Relaxed point defects in Sr4GeSiB4O14 (P-4)

Each is one defect in a periodic cell, named by the atoms that it adds and removes. Nearby atoms may have rearranged, and its site needn't be the most stable one. Unless it was free, the lattice is the bulk crystal's, which may come from another functional.

Si in place of one O atom (B16Ge4O55Si5Sr16, charge +4), loosely relaxed in r2SCAN:
96
Lattice="-7.3191 -7.3191 0 7.3191 -7.3191 0 0 -7.3191 10.1774" pbc="T T T"
Ge 7.281 -7.308 0.01
Si 3.631 -10.975 0.065
B -4.635 -8.251 0.152
B 2.696 -8.232 0.167
B -2.756 -6.349 0.214
B 4.61 -6.348 0.17
O 3.666 -7.32 0.718
O -4.173 -9.66 0.816
O -3.73 -7.275 0.752
O 3.089 -9.671 0.93
O -5.966 -7.908 0.933
O 1.362 -7.822 0.909
O 4.172 -4.945 0.851
O -1.415 -6.755 0.974
O 5.918 -6.704 0.972
O -3.163 -4.945 0.962
O -1.21 -9.944 1.147
O 0.954 -12.072 1.22
O 1.097 -4.721 1.164
O -1.042 -2.571 1.229
Sr 0.949 -9.788 2.1
Sr -1.033 -4.782 2.313
Sr -6.044 -9.815 2.445
Sr 2.32 -13.485 2.543
Sr -1.253 -12.16 2.51
Sr -2.58 -8.527 2.47
Sr 4.831 -8.52 2.546
Sr 2.509 -6.089 2.508
O -0.471 -16.003 3.934
O -2.641 -13.625 3.88
O -4.665 -8.321 3.877
O 2.425 -8.775 4.019
O 0.6 -5.97 4.038
O -2.726 -5.838 4.041
O -4.893 -11.542 4.178
O -2.322 -10.427 4.249
O 5.211 -10.44 4.242
O -0.709 -8.688 4.161
O 0.407 -13.322 4.315
O 1.016 -11.053 4.291
O 0.139 -3.639 4.315
Si 4.247 -11.64 4.687
Si 2.44 -10.315 4.686
B -0.757 -17.256 4.776
B -6.265 -11.885 4.887
B -1.338 -9.688 4.989
Ge -0.004 -7.259 5.04
B 0.749 -12.237 5.096
Si -3.671 -11.01 5.119
B 2.721 -15.597 5.252
Ge -0.109 -14.885 5.255
B -2.74 -13.681 5.252
B 4.639 -13.698 5.493
B 2.574 -8.23 5.48
O 3.73 -14.687 5.829
O -3.755 -14.636 5.774
O 1.46 -15.196 6.033
O -3.127 -12.297 5.965
O -4.169 -9.696 5.955
O -1.359 -6.72 6.019
O -0.785 -16.833 6.124
O -1.477 -14.079 6.059
O 2.859 -9.622 6.114
O 1.285 -7.841 6.076
O 4.277 -12.334 6.168
O -6.243 -12.072 6.243
O -1.082 -9.868 6.266
O 0.919 -12.134 6.396
Sr 1.239 -17.134 7.609
Sr -2.538 -15.852 7.676
Sr -4.803 -13.393 7.747
Sr -1.285 -12.16 7.665
Sr 6.197 -12.15 7.68
Sr 2.509 -13.454 7.754
Sr 1.074 -9.757 7.762
Sr -2.559 -8.537 7.8
O 2.573 -15.674 8.986
O -4.752 -15.629 8.962
O -2.609 -13.596 9.027
O 4.762 -13.606 8.977
O 0.569 -20.564 9.243
O -2.377 -17.803 9.217
O -0.648 -16.014 9.217
O 0.557 -13.237 9.203
O 2.329 -11.478 9.262
O -0.641 -8.696 9.261
O 2.334 -18.831 9.369
O -2.398 -10.458 9.354
O 0.007 -18.255 9.473
O -0.058 -10.991 9.487
B -1.049 -17.362 9.945
B 0.932 -19.253 10.01
B 0.964 -11.91 9.976
B -0.996 -10.029 10.04
Ge -0.054 -14.612 10.128
Si 3.646 -10.978 10.13

Si in place of one O atom (B16Ge4O55Si5Sr16, charge +6), relaxed in r2SCAN:
96
Lattice="-7.3191 -7.3191 0 7.3191 -7.3191 0 0 -7.3191 10.1774" pbc="T T T"
Si 3.602 -11.006 0.032
Ge 7.287 -7.344 0.009
B -4.676 -8.32 0.197
B 2.663 -8.285 0.183
B -2.799 -6.413 0.19
B 4.56 -6.409 0.167
O -3.735 -7.349 0.748
O 3.622 -7.349 0.733
O 4.106 -4.99 0.85
O -4.21 -9.7 0.871
O 3.088 -9.705 0.9
O 1.34 -7.924 0.935
O -1.433 -6.75 0.878
O -3.179 -5.002 0.876
O -5.985 -7.941 0.961
O 5.887 -6.77 0.956
O 1.054 -12.064 1.19
O -0.986 -9.821 1.156
O 0.984 -4.739 1.183
O -1.042 -2.569 1.207
Sr -1.204 -12.033 2.089
Sr -6.115 -9.845 2.449
Sr 1.22 -9.839 2.407
Sr -2.514 -8.511 2.436
Sr 2.387 -6.106 2.441
Sr -1.224 -4.842 2.425
Sr 2.457 -13.507 2.528
Sr 4.79 -8.562 2.495
O 2.518 -8.274 3.823
O -4.717 -8.38 3.908
O -2.449 -6.438 3.886
O -0.575 -15.973 3.999
O 0.497 -12.387 3.95
O -2.536 -10.375 4.131
O 0.53 -5.962 4.067
O -5.005 -11.556 4.17
O 2.646 -11.414 4.225
O 5.04 -10.405 4.275
O -0.608 -8.946 4.312
O -0.007 -3.663 4.335
O -1.939 -13.031 4.365
B 6.368 -10.021 4.726
B 1.547 -11.931 4.809
B -1.358 -10.011 4.766
B 0.893 -4.645 4.895
Ge 0.1 -7.347 5.044
Si -3.848 -10.903 5.075
B 2.718 -8.227 5.18
B -2.512 -6.806 5.153
B 2.737 -15.589 5.264
B -2.961 -13.301 5.301
Si -0.544 -12.491 5.256
Si 3.823 -10.805 5.282
Ge -0.114 -15.332 5.566
O -3.518 -14.48 5.587
O 3.719 -14.64 5.815
O -0.93 -10.896 5.75
O 3.176 -9.44 5.905
O -4.161 -9.641 6.008
O 1.453 -7.88 6.014
O -1.336 -6.959 6.009
O 1.526 -15.204 6.086
O -3.319 -12.155 6.05
O 1.122 -12.071 6.077
O -0.883 -16.859 6.174
O -0.732 -13.803 6.277
O -6.347 -12.101 6.25
O 4.088 -11.835 6.428
Sr 6.103 -12.224 7.639
Sr 1.266 -9.839 7.648
Sr 1.291 -17.229 7.713
Sr -4.923 -13.492 7.723
Sr 2.545 -13.415 7.732
Sr -2.637 -15.88 7.824
Sr -2.61 -8.5 7.853
Sr -1.402 -12.185 8.062
O -4.806 -15.716 8.996
O 2.557 -15.675 8.991
O -2.754 -13.715 8.98
O 4.718 -13.657 8.984
O -0.591 -16.038 9.146
O 0.553 -20.599 9.25
O 0.556 -13.249 9.215
O -0.613 -8.718 9.21
O 2.33 -18.864 9.301
O -2.372 -17.79 9.317
O 2.318 -11.5 9.285
O -2.439 -10.452 9.323
O -0.03 -18.333 9.453
O 0 -10.942 9.456
B 0.959 -19.274 9.989
B -0.947 -17.331 9.955
B 0.947 -11.928 9.996
B -0.921 -9.988 10.032
Ge -0.026 -14.666 10.137
Si 3.62 -10.988 10.155

Si in place of one O atom (B16Ge4O55Si5Sr16, charge -2), loosely relaxed in r2SCAN:
96
Lattice="-7.3191 -7.3191 0 7.3191 -7.3191 0 0 -7.3191 10.1774" pbc="T T T"
Ge 0.016 -14.582 0.026
Si -3.642 -10.924 0.009
B 2.832 -8.18 0.116
B -4.593 -8.224 0.194
B -2.711 -6.308 0.2
B 4.703 -6.286 0.212
O 3.753 -7.27 0.744
O 3.184 -9.602 0.787
O -3.625 -7.289 0.771
O -4.181 -9.628 0.871
O 1.451 -7.705 0.859
O -3.128 -4.897 0.884
O 4.218 -4.887 0.904
O -1.329 -13.969 1.008
O -5.926 -7.847 0.98
O -1.363 -6.649 0.961
O 0.972 -12.15 1.119
O -1.24 -9.925 1.115
O 1.005 -4.659 1.19
O -1.061 -2.555 1.199
Sr 0.996 -9.783 1.846
Sr -6.108 -9.766 2.525
Sr 2.484 -6.008 2.522
Sr 2.507 -13.393 2.605
Sr -1.156 -12.078 2.649
Sr -1.209 -4.777 2.578
Sr 4.758 -8.587 2.659
Sr -2.408 -8.52 2.726
O -2.681 -13.653 3.834
O -0.281 -9.858 3.783
O -4.722 -8.369 3.92
O -2.648 -6.245 3.863
O 2.425 -8.686 3.971
O -0.545 -15.967 4.114
O 0.713 -13.342 4.247
O -4.985 -11.421 4.178
Si 1.977 -10.797 4.181
O -2.532 -10.477 4.178
O 0.708 -5.801 4.185
O 0.01 -3.596 4.402
O 5.071 -10.298 4.483
Ge -0.197 -7.377 4.669
B -1.018 -10.349 4.891
B 0.985 -4.563 4.919
B -0.88 -17.254 4.986
O -0.747 -11.754 5.048
Si -3.737 -10.985 5.117
Ge 0.005 -14.668 5.176
B -2.76 -13.699 5.211
B 0.647 -12.048 5.201
B 2.42 -8.002 5.166
B 2.718 -15.574 5.285
B 4.641 -13.662 5.269
Si 3.816 -10.87 5.421
O -3.774 -14.697 5.707
O 3.688 -14.669 5.816
O 4.223 -12.383 5.944
O -3.24 -12.349 5.933
O 1.275 -7.839 5.922
O -1.493 -14.118 6.009
O -1.359 -6.663 5.952
O 1.419 -15.246 6.088
O -4.167 -9.712 6.053
O -1.03 -9.731 6.168
O -6.209 -11.939 6.313
O -0.826 -17.032 6.36
O 0.96 -12.304 6.544
O 3.551 -10.1 6.797
Sr -1.255 -12.081 7.53
Sr 6.149 -12.072 7.481
Sr 1.26 -9.814 7.488
Sr 1.274 -17.1 7.633
Sr -4.844 -13.435 7.636
Sr -2.39 -8.45 7.607
Sr -2.465 -15.746 7.712
Sr 2.62 -13.397 7.723
O 2.701 -15.581 8.939
O -4.762 -15.594 9.007
O -2.593 -13.541 9.004
O 4.852 -13.514 9.023
O 0.565 -20.555 9.156
O -2.364 -17.75 9.248
O -0.558 -15.961 9.245
O 0.584 -13.16 9.189
O 2.382 -18.802 9.277
O 2.37 -11.469 9.346
O -2.344 -10.424 9.254
O -0.594 -8.64 9.265
O -0.005 -18.259 9.437
O 0.028 -10.887 9.423
B 0.893 -19.291 9.946
B -1.074 -17.367 9.943
B 0.966 -11.846 9.986
B -0.936 -9.971 10
Ge -0.009 -14.518 10.132
Si -3.63 -10.947 10.134

Si in place of one O atom (B16Ge4O55Si5Sr16, charge +3, atomic moments summing to 0.4 μB), loosely relaxed in r2SCAN:
96
Lattice="-7.3191 -7.3191 0 7.3191 -7.3191 0 0 -7.3191 10.1774" pbc="T T T"
Si 3.637 -10.971 0.041
Ge 7.29 -7.306 0.016
B 2.712 -8.241 0.144
B -4.632 -8.262 0.159
B -2.742 -6.355 0.206
B 4.618 -6.358 0.181
O -3.72 -7.277 0.749
O 3.677 -7.33 0.721
O -4.18 -9.664 0.846
O 3.085 -9.647 0.862
O -5.956 -7.898 0.946
O 1.364 -7.807 0.877
O -3.154 -4.938 0.941
O 4.171 -4.95 0.872
O -1.412 -6.743 0.983
O 5.929 -6.715 0.987
O 0.948 -12.075 1.211
O -1.227 -9.942 1.153
O 1.076 -4.717 1.177
O -1.037 -2.566 1.221
Sr 0.953 -9.774 2.06
Sr -1.06 -4.77 2.365
Sr 2.38 -13.402 2.533
Sr -1.256 -12.147 2.498
Sr -6.077 -9.805 2.474
Sr -2.582 -8.519 2.488
Sr 2.505 -6.11 2.521
Sr 4.814 -8.575 2.584
O -2.611 -13.639 3.884
O -4.693 -8.292 3.874
O 2.302 -8.508 3.991
O -0.546 -16.029 4.1
O 0.588 -5.953 4.069
O -2.721 -5.887 4.081
O -4.876 -11.56 4.151
O -2.324 -10.423 4.245
O -0.717 -8.67 4.177
O 0.453 -13.227 4.252
O 0.937 -10.939 4.319
O 5.202 -10.541 4.278
O 0.166 -3.632 4.348
Si 2.49 -10.247 4.395
Si 4.15 -11.689 4.744
B -0.806 -17.361 4.918
B 1.053 -4.6 4.896
B -1.328 -9.686 4.992
B 0.782 -12.12 5.085
Si -3.673 -11.02 5.104
Ge 0.02 -7.267 5.076
Ge -0.055 -14.726 5.17
B 2.716 -15.61 5.25
B -2.743 -13.688 5.255
B 2.558 -8.194 5.427
B 4.644 -13.732 5.513
O 3.721 -14.727 5.846
O -3.746 -14.61 5.793
O -4.197 -9.706 5.925
O 2.874 -9.603 5.911
O 1.419 -15.204 6.028
O -3.101 -12.287 5.96
O -1.447 -14.096 6.064
O 1.295 -7.812 6.144
O -1.355 -6.768 6.051
O 4.285 -12.403 6.217
O -0.889 -17.163 6.284
O -6.195 -12.095 6.251
O -1.089 -9.875 6.269
O 0.896 -12.146 6.395
Sr 1.235 -17.145 7.594
Sr -2.54 -15.895 7.619
Sr 6.222 -12.149 7.648
Sr 2.51 -13.457 7.747
Sr -1.274 -12.156 7.668
Sr 1.143 -9.794 7.675
Sr -4.797 -13.42 7.751
Sr -2.539 -8.523 7.805
O -4.744 -15.659 8.97
O 2.579 -15.653 8.957
O -2.59 -13.611 9.022
O 4.772 -13.604 8.993
O 0.571 -20.56 9.244
O -2.385 -17.809 9.234
O -0.667 -16.01 9.222
O 0.552 -13.224 9.2
O 2.341 -11.488 9.28
O -2.385 -10.462 9.337
O -0.61 -8.697 9.253
O 2.339 -18.836 9.353
O 0.008 -18.244 9.479
O -0.026 -10.97 9.472
B 0.923 -19.253 10.005
B -1.06 -17.359 9.95
B 0.964 -11.904 9.987
B -0.965 -10.018 10.029
Ge -0.064 -14.6 10.118
Si 3.646 -10.98 10.159

Si in place of one O atom (B16Ge4O55Si5Sr16, charge +1, atomic moments summing to 0.6 μB), loosely relaxed in r2SCAN:
96
Lattice="-7.3191 -7.3191 0 7.3191 -7.3191 0 0 -7.3191 10.1774" pbc="T T T"
B -4.78 -7.886 0.013
Ge 0.015 -7.312 0.046
B 2.647 -8.419 0.139
Si -3.568 -11.119 0.155
Ge 7.017 -7.256 0.171
B -2.721 -6.356 0.158
O 3.704 -7.477 0.637
O -3.697 -7.319 0.711
O 3.023 -9.769 0.801
O -5.926 -7.927 0.798
O 4.31 -5.264 0.76
O -3.23 -4.983 0.821
O 1.379 -7.931 1.003
O -1.41 -6.751 0.969
O -0.585 -10.431 1.082
Si 0.65 -11.694 1.176
O 1.002 -4.817 1.23
O -1.017 -2.596 1.164
O -3.786 -10.28 1.487
O 0.083 -13.065 1.77
Sr -6.047 -9.83 2.407
Sr -1.246 -4.791 2.458
Sr 4.87 -8.556 2.552
Sr -2.542 -8.491 2.608
Sr 2.488 -6.146 2.586
Sr 2.449 -13.479 2.707
Sr -1.72 -11.994 2.801
Sr 1.272 -9.583 2.841
O -4.757 -8.355 3.886
O 2.743 -8.275 3.948
O -2.624 -6.283 3.862
O -2.602 -13.739 3.966
O -0.594 -16.002 4.117
O -0.615 -8.654 4.14
O 0.573 -5.935 4.084
O -4.948 -11.512 4.201
O 2.331 -11.434 4.215
O 4.94 -10.449 4.177
O 0.611 -13.205 4.291
O -2.42 -10.31 4.331
O 0.001 -3.635 4.298
O -0.086 -10.959 4.38
B 6.352 -10.02 4.871
B 0.934 -4.6 4.856
B 0.889 -11.89 4.972
B -0.986 -9.973 4.971
Ge -0.04 -14.627 5.088
Si -3.713 -10.951 5.138
Si 3.647 -10.958 5.077
Ge -0.003 -7.28 5.096
B 4.576 -13.692 5.231
B 2.683 -15.573 5.256
B -2.694 -13.741 5.34
B 2.777 -8.277 5.327
O 3.641 -14.64 5.803
O -3.618 -14.668 5.933
O 4.14 -12.278 5.928
O 1.364 -15.195 6.015
O -3.132 -12.262 5.957
O -4.238 -9.662 5.989
O 3.151 -9.67 5.989
O 1.389 -7.91 6.005
O -1.418 -6.739 5.998
O -1.379 -14.044 6.098
O -1.069 -17.222 6.24
O -6.333 -12.072 6.222
O 1.011 -11.925 6.341
O -1.013 -9.833 6.325
Sr 1.174 -17.097 7.425
Sr 6.043 -12.187 7.456
Sr -4.83 -13.454 7.565
Sr 2.413 -13.423 7.59
Sr -1.217 -12.098 7.612
Sr 1.192 -9.768 7.641
Sr -2.482 -15.867 7.745
Sr -2.537 -8.564 7.697
O 4.557 -13.659 8.816
O -4.676 -15.601 8.921
O -0.008 -18.313 9.043
O 2.452 -15.718 8.962
O -2.557 -13.628 8.976
O -4.925 -11.518 9.035
O -6.724 -13.316 9.081
O 0.614 -13.29 9.24
O -2.417 -10.512 9.215
O -0.568 -8.788 9.181
O -2.317 -17.821 9.427
O -0.63 -16.07 9.375
O 2.425 -11.495 9.429
B 1.009 -19.297 9.485
O 0.038 -11.026 9.463
B -0.88 -17.476 9.842
B 0.966 -11.959 10.043
B -0.847 -9.983 9.97
B 4.295 -13.744 10.12
Si -3.696 -11.02 10.061

Si in place of one O atom (B16Ge4O55Si5Sr16, charge +5, atomic moments summing to 0.7 μB), loosely relaxed in r2SCAN:
96
Lattice="-7.3191 -7.3191 0 7.3191 -7.3191 0 0 -7.3191 10.1774" pbc="T T T"
Si 3.583 -11.004 0.046
Ge 7.285 -7.351 0.003
B -4.661 -8.319 0.194
B 2.644 -8.288 0.187
B -2.806 -6.409 0.219
B 4.55 -6.414 0.158
O 3.61 -7.351 0.731
O -3.745 -7.342 0.782
O 4.103 -4.991 0.826
O -4.199 -9.703 0.865
O 3.065 -9.705 0.913
O -5.986 -7.953 0.95
O 1.326 -7.918 0.945
O 5.879 -6.78 0.943
O -1.439 -6.746 0.911
O -3.201 -4.991 0.907
O 1.042 -12.072 1.174
O -1.012 -9.84 1.155
O 0.979 -4.749 1.186
O -1.045 -2.574 1.21
Sr -1.229 -12.047 2.09
Sr -6.097 -9.869 2.443
Sr 1.19 -9.846 2.413
Sr 4.776 -8.573 2.498
Sr -2.518 -8.532 2.464
Sr 2.395 -6.106 2.451
Sr -1.234 -4.836 2.458
Sr 2.415 -13.517 2.557
O 2.485 -8.277 3.838
O -0.542 -16.069 3.851
O 0.441 -12.081 3.897
O -4.711 -8.391 3.923
O -2.445 -6.456 3.893
O 0.534 -5.983 4.082
O -4.983 -11.57 4.187
O 2.669 -11.378 4.213
O -2.497 -10.414 4.155
O 5.059 -10.405 4.28
O -0.585 -8.988 4.343
O -1.937 -13.075 4.356
O 0.002 -3.684 4.354
B 6.416 -9.952 4.703
B 1.526 -11.841 4.758
B -1.313 -10.077 4.81
B 0.892 -4.646 4.914
Ge 0.111 -7.379 5.048
Si -3.818 -10.927 5.093
B 2.721 -8.226 5.194
B -2.502 -6.829 5.161
B 2.725 -15.595 5.289
Ge -0.046 -15.109 5.313
B -2.928 -13.33 5.32
Si -0.493 -12.6 5.261
Si 3.848 -10.801 5.282
O -3.539 -14.491 5.586
O 3.73 -14.651 5.826
O -0.906 -10.947 5.8
O 3.183 -9.444 5.911
O 1.159 -12.19 6.011
O -4.129 -9.667 6.028
O 1.456 -7.886 6.044
O -1.326 -6.974 6.013
O -0.829 -16.683 6.062
O 1.535 -15.264 6.102
O -3.302 -12.183 6.065
O -6.344 -12.11 6.269
O -0.874 -13.767 6.443
O 4.087 -11.832 6.438
Sr 6.101 -12.242 7.637
Sr 1.225 -17.185 7.653
Sr -2.546 -15.815 7.749
Sr -4.905 -13.492 7.734
Sr 2.519 -13.444 7.719
Sr 1.294 -9.845 7.658
Sr -2.63 -8.517 7.851
Sr -1.442 -12.145 8.08
O -4.77 -15.713 8.992
O 2.536 -15.694 8.998
O -2.755 -13.702 9.016
O 4.705 -13.671 8.973
O 0.552 -20.605 9.24
O -0.597 -16.034 9.172
O 0.542 -13.241 9.222
O -0.622 -8.717 9.2
O 2.326 -18.849 9.291
O -2.376 -17.774 9.288
O 2.316 -11.506 9.275
O -0.041 -18.333 9.441
O -2.443 -10.43 9.365
O 0 -10.936 9.462
B -0.965 -17.332 9.95
B 0.948 -19.271 9.975
B 0.931 -11.934 9.999
B -0.948 -9.997 10.035
Ge -0.042 -14.653 10.149
Si 3.624 -10.984 10.133

Si in place of one O atom (B16Ge4O55Si5Sr16, charge -3, atomic moments summing to 0.4 μB), loosely relaxed in r2SCAN:
96
Lattice="-7.3191 -7.3191 0 7.3191 -7.3191 0 0 -7.3191 10.1774" pbc="T T T"
Ge 0.011 -14.581 0.03
Si -3.636 -10.924 0.003
B 2.818 -8.157 0.104
B -4.602 -8.243 0.19
B -2.72 -6.317 0.187
B 4.716 -6.286 0.213
O 3.76 -7.258 0.735
O 3.158 -9.59 0.783
O 1.466 -7.678 0.808
O -3.629 -7.306 0.754
O -3.077 -12.191 0.904
O -4.185 -9.64 0.881
O -1.373 -6.641 0.939
O -3.141 -4.904 0.875
O -1.321 -13.956 1.018
O -5.934 -7.868 0.977
O 1.003 -12.065 1.143
O -1.143 -9.865 1.127
O 0.968 -4.633 1.174
O -1.068 -2.547 1.192
Sr 1.052 -9.623 2.091
Sr -6.142 -9.767 2.532
Sr 2.516 -5.921 2.511
Sr 2.491 -13.446 2.606
Sr -1.122 -12.05 2.639
Sr -1.241 -4.781 2.59
Sr -2.411 -8.56 2.746
Sr 4.724 -8.554 2.682
O 2.467 -8.064 3.698
O -0.416 -9.792 3.848
O -2.627 -13.615 3.876
O -4.723 -8.4 3.932
O -2.642 -6.297 3.857
O -0.588 -15.995 4.14
O 0.619 -13.451 4.174
O -5.023 -11.395 4.211
Si 2.062 -11.039 4.203
O -2.58 -10.521 4.195
O 0.689 -5.747 4.155
O -0.022 -3.591 4.416
O 5.035 -10.296 4.523
Ge -0.158 -7.364 4.546
B -1.047 -10.387 4.934
B 0.964 -4.548 4.923
B -0.912 -17.256 5.003
O -0.733 -11.786 5.023
B 2.438 -7.814 5.014
B 0.656 -12.164 5.146
Ge -0.024 -14.707 5.21
B -2.742 -13.7 5.241
Si -3.763 -11.001 5.155
B 2.708 -15.585 5.296
B 4.681 -13.719 5.264
Si 3.825 -10.965 5.463
O -3.752 -14.701 5.733
O 3.68 -14.68 5.824
O 1.288 -7.842 5.798
O -1.323 -6.782 5.913
O 4.35 -12.45 5.984
O -3.255 -12.349 5.984
O 1.418 -15.275 6.086
O -1.499 -14.136 6.058
O -4.17 -9.722 6.09
O -1.066 -9.826 6.24
O -6.22 -11.948 6.323
O -0.833 -17.033 6.38
O 0.923 -12.454 6.504
O 3.578 -10.255 6.882
Sr 1.263 -9.828 7.384
Sr -1.248 -12.091 7.526
Sr 6.202 -12.118 7.486
Sr -4.855 -13.447 7.643
Sr -2.403 -8.475 7.594
Sr 1.274 -17.099 7.65
Sr -2.495 -15.778 7.716
Sr 2.636 -13.378 7.724
O 2.713 -15.564 8.92
O -4.783 -15.623 9.002
O -2.614 -13.55 8.991
O 4.876 -13.512 9.026
O 0.589 -20.547 9.198
O -0.554 -15.941 9.214
O 0.577 -13.138 9.183
O 2.385 -18.797 9.27
O -2.343 -17.727 9.285
O 2.377 -11.474 9.341
O -2.344 -10.42 9.265
O -0.615 -8.619 9.26
O -0.003 -18.253 9.426
O 0.039 -10.852 9.393
B 0.921 -19.239 9.972
B -1.027 -17.338 9.956
B 0.956 -11.821 9.972
B -0.945 -9.962 9.991
Ge -0.013 -14.509 10.116
Si -3.641 -10.934 10.143

Si in place of one Sr atom (B16Ge4O56Si5Sr15, charge +2), loosely relaxed in r2SCAN:
96
Lattice="-7.3191 -7.3191 0 7.3191 -7.3191 0 0 -7.3191 10.1774" pbc="T T T"
Ge -0.022 -7.33 0.049
Si -3.639 -3.673 0.043
Ge 0.011 -0.054 0.013
B -4.624 -8.209 0.14
B 4.618 -6.352 0.126
B 2.703 -8.281 0.167
B -2.772 -6.35 0.196
O -3.727 -7.27 0.719
O 3.7 -7.347 0.677
O 4.206 -4.989 0.834
O -4.125 -9.712 0.892
O 3.096 -9.712 0.882
O -5.944 -8.034 0.863
O 5.974 -6.692 0.906
O -3.065 -4.955 0.852
O 1.403 -7.9 0.956
O -1.4 -6.782 1.017
O -1.082 -9.92 1.244
O 1.001 -4.728 1.201
O -1.075 -2.579 1.186
O 1.533 -12.495 1.973
Sr -1.166 -12.134 2.424
Sr -6.096 -9.817 2.468
Sr 1.17 -9.793 2.494
Sr 2.54 -6.079 2.536
Sr -1.223 -4.81 2.481
Sr -2.697 -8.458 2.581
Sr 4.826 -8.491 2.576
Si 2.358 -12.778 3.295
O 3.852 -13.432 3.733
O -2.537 -13.544 3.832
O 2.611 -11.265 3.947
O 2.578 -8.317 3.859
O -4.861 -8.441 4.007
O -0.536 -15.994 4.101
O -0.612 -8.726 4.082
O 0.644 -5.922 4.052
O -4.947 -11.506 4.231
O -2.394 -10.399 4.219
O 5.062 -10.397 4.247
O 0.996 -13.209 4.381
O -0.106 -11.082 4.435
O 0.032 -3.659 4.359
B -1.067 -9.977 4.911
B 6.411 -10.036 4.91
B 0.991 -4.61 4.895
Ge -0.014 -7.291 4.961
Ge 0.094 -14.718 5.115
Si -3.666 -10.969 5.105
Si 3.726 -10.839 5.067
B -2.657 -13.637 5.199
B 4.305 -13.581 5.19
B 0.607 -11.969 5.184
B 2.727 -8.217 5.217
B 2.678 -15.663 5.342
O -1.535 -6.445 5.478
O -3.576 -14.64 5.759
O 3.629 -14.645 5.84
O -1.268 -13.934 5.932
O -3.1 -12.272 5.945
O 4.007 -12.233 5.914
O 3.105 -9.625 5.946
O -4.186 -9.706 6.045
O 1.348 -7.831 5.991
O 1.378 -15.255 6.176
O -0.996 -17.195 6.287
O -6.302 -12.099 6.281
O -1.081 -9.803 6.271
O 0.94 -11.965 6.449
Sr 6.06 -12.149 7.459
Sr 1.177 -17.156 7.615
Sr -4.747 -13.485 7.585
Sr 1.172 -9.739 7.611
Sr -2.469 -15.826 7.71
Sr -1.273 -12.117 7.673
Sr -2.561 -8.536 7.719
Sr 2.461 -13.449 7.768
O -4.687 -15.666 8.938
O 4.762 -13.592 8.924
O 2.555 -15.704 8.978
O -2.573 -13.63 8.994
O -6.632 -13.307 9.226
O -0.634 -8.692 9.199
O 2.356 -18.903 9.334
O -2.312 -17.803 9.297
O -0.567 -16.086 9.286
O 0.544 -13.264 9.255
O 2.358 -11.496 9.297
O -2.408 -10.449 9.276
O -0.013 -10.959 9.447
B 1.031 -19.317 9.604
O 0.036 -18.41 9.629
B 0.926 -11.919 10.013
B -0.969 -10.024 9.999
B -1.015 -17.339 10.056
Si 3.668 -10.986 10.169

Si in place of one Sr atom (B16Ge4O56Si5Sr15, charge +3, atomic moments summing to 0.9 μB), loosely relaxed in r2SCAN:
96
Lattice="-7.3191 -7.3191 0 7.3191 -7.3191 0 0 -7.3191 10.1774" pbc="T T T"
Si 3.674 -10.982 0.045
Ge -0.018 -7.328 0.046
Ge 0.007 -0.042 0.021
B -4.634 -8.295 0.14
B 4.615 -6.346 0.133
B 2.701 -8.271 0.173
B -2.722 -6.308 0.209
O -3.714 -7.284 0.642
O 3.698 -7.34 0.68
O -3.064 -4.969 0.84
O 4.201 -4.973 0.835
O -4.135 -9.683 0.857
O 3.097 -9.713 0.893
O -5.924 -8.036 0.858
O 5.976 -6.689 0.919
O 1.398 -7.894 0.959
O -1.41 -6.766 1.007
O -1.094 -9.912 1.242
O 1.004 -4.723 1.203
O -1.069 -2.586 1.197
O 1.537 -12.509 1.968
Sr -1.168 -12.137 2.426
Sr -6.119 -9.836 2.47
Sr 1.175 -9.781 2.497
Sr 2.55 -6.089 2.539
Sr -1.221 -4.811 2.51
Sr -2.659 -8.462 2.576
Sr 4.821 -8.484 2.582
Si 2.338 -12.769 3.299
O 3.815 -13.457 3.718
O -2.533 -13.54 3.843
O 2.611 -11.264 3.934
O 2.572 -8.315 3.859
O -4.812 -8.464 4.012
O -0.524 -15.993 4.097
O -0.616 -8.727 4.086
O 0.653 -5.917 4.058
O -4.947 -11.494 4.231
O -2.395 -10.397 4.22
O 5.063 -10.392 4.254
O 0.985 -13.212 4.377
O -0.109 -11.079 4.438
O 0.03 -3.656 4.363
B -1.073 -9.976 4.912
B 6.409 -10.032 4.912
B 0.992 -4.607 4.894
Ge -0.013 -7.29 4.955
Ge 0.082 -14.718 5.124
Si -3.663 -10.971 5.107
Si 3.718 -10.835 5.06
B -2.665 -13.636 5.206
B 4.303 -13.582 5.181
B 0.599 -11.971 5.182
B 2.723 -8.218 5.215
B 2.693 -15.675 5.375
O -1.539 -6.43 5.438
O 3.641 -14.652 5.84
O -3.586 -14.637 5.762
O 3.997 -12.239 5.893
O 3.101 -9.624 5.946
O -1.275 -13.942 5.951
O -3.107 -12.271 5.954
O -4.188 -9.703 6.046
O 1.339 -7.827 5.997
O 1.388 -15.262 6.161
O -0.993 -17.191 6.291
O -6.3 -12.093 6.281
O -1.091 -9.81 6.277
O 0.93 -11.974 6.448
Sr 6.059 -12.162 7.453
Sr 1.174 -17.152 7.625
Sr -4.76 -13.485 7.571
Sr 1.164 -9.742 7.589
Sr -2.466 -15.826 7.679
Sr -1.279 -12.104 7.664
Sr -2.56 -8.517 7.743
Sr 2.47 -13.452 7.766
O -4.683 -15.705 8.934
O 4.766 -13.582 8.933
O 2.551 -15.702 8.985
O -2.551 -13.632 9.002
O -6.62 -13.307 9.24
O -0.622 -8.69 9.215
O 2.358 -18.903 9.34
O -2.311 -17.798 9.291
O -0.574 -16.081 9.286
O 0.538 -13.259 9.257
O 2.355 -11.494 9.293
O -2.406 -10.452 9.286
O -0.012 -10.958 9.448
B 1.034 -19.315 9.616
O 0.037 -18.41 9.638
B 0.925 -11.918 10.013
B -0.963 -10.027 10.01
B -1.018 -17.337 10.054
Si 3.669 -10.988 10.151
